Relaxed surfaces of HPGaCl (P-3m1)

Miller indices refer to the conventional cell with roughly a = 3.9 Å, c = 12.9 Å. A slab's termination, or an adsorbate's site, needn't be the most stable one. Unless it was free, the lattice is the bulk crystal's, which may come from another functional.

A (0001) slab (2 Cl, 2 Ga, 2 H and 2 P atoms), relaxed in r2SCAN+rVV10:
8
Lattice="3.9024 0 0 -1.9512 3.3796 0 0 0 25.3194" pbc="T T F"
H 0 2.253 6.958
P 0 2.253 8.375
Ga 1.951 1.127 9.113
Cl 1.951 1.127 11.238
Cl 0 2.253 14.082
Ga 0 2.253 16.206
P 1.951 1.127 16.945
H 1.951 1.127 18.361

A (0001) slab (2 Cl, 2 Ga, 2 H and 2 P atoms), relaxed in r2SCAN+rVV10:
8
Lattice="3.9024 0 0 -1.9512 3.3796 0 0 0 23.5964" pbc="T T F"
Cl 0 2.253 6.968
Ga 0 2.253 9.091
P 1.951 1.127 9.829
H 1.951 1.127 11.245
H 0 2.253 12.351
P 0 2.253 13.767
Ga 1.951 1.127 14.505
Cl 1.951 1.127 16.629

A (0001) slab (4 Cl, 4 Ga, 4 H and 4 P atoms), relaxed in r2SCAN+rVV10 with the first 10 atoms held:
16
Lattice="3.9024 0 0 -1.9512 3.3796 0 0 0 36.0755" pbc="T T F"
H 1.951 1.127 11.248
H 0 2.253 12.348
P 0 2.253 13.764
Ga 1.951 1.127 14.502
Cl 1.951 1.127 16.626
Cl 0 2.253 19.449
Ga 0 2.253 21.574
P 1.951 1.127 22.312
H 1.951 1.127 23.727
H 0 2.253 24.827
Cl 0 2.253 6.967
Ga 0 2.253 9.092
P 1.951 1.127 9.831
P 0 2.253 26.244
Ga 1.951 1.127 26.984
Cl 1.951 1.127 29.108
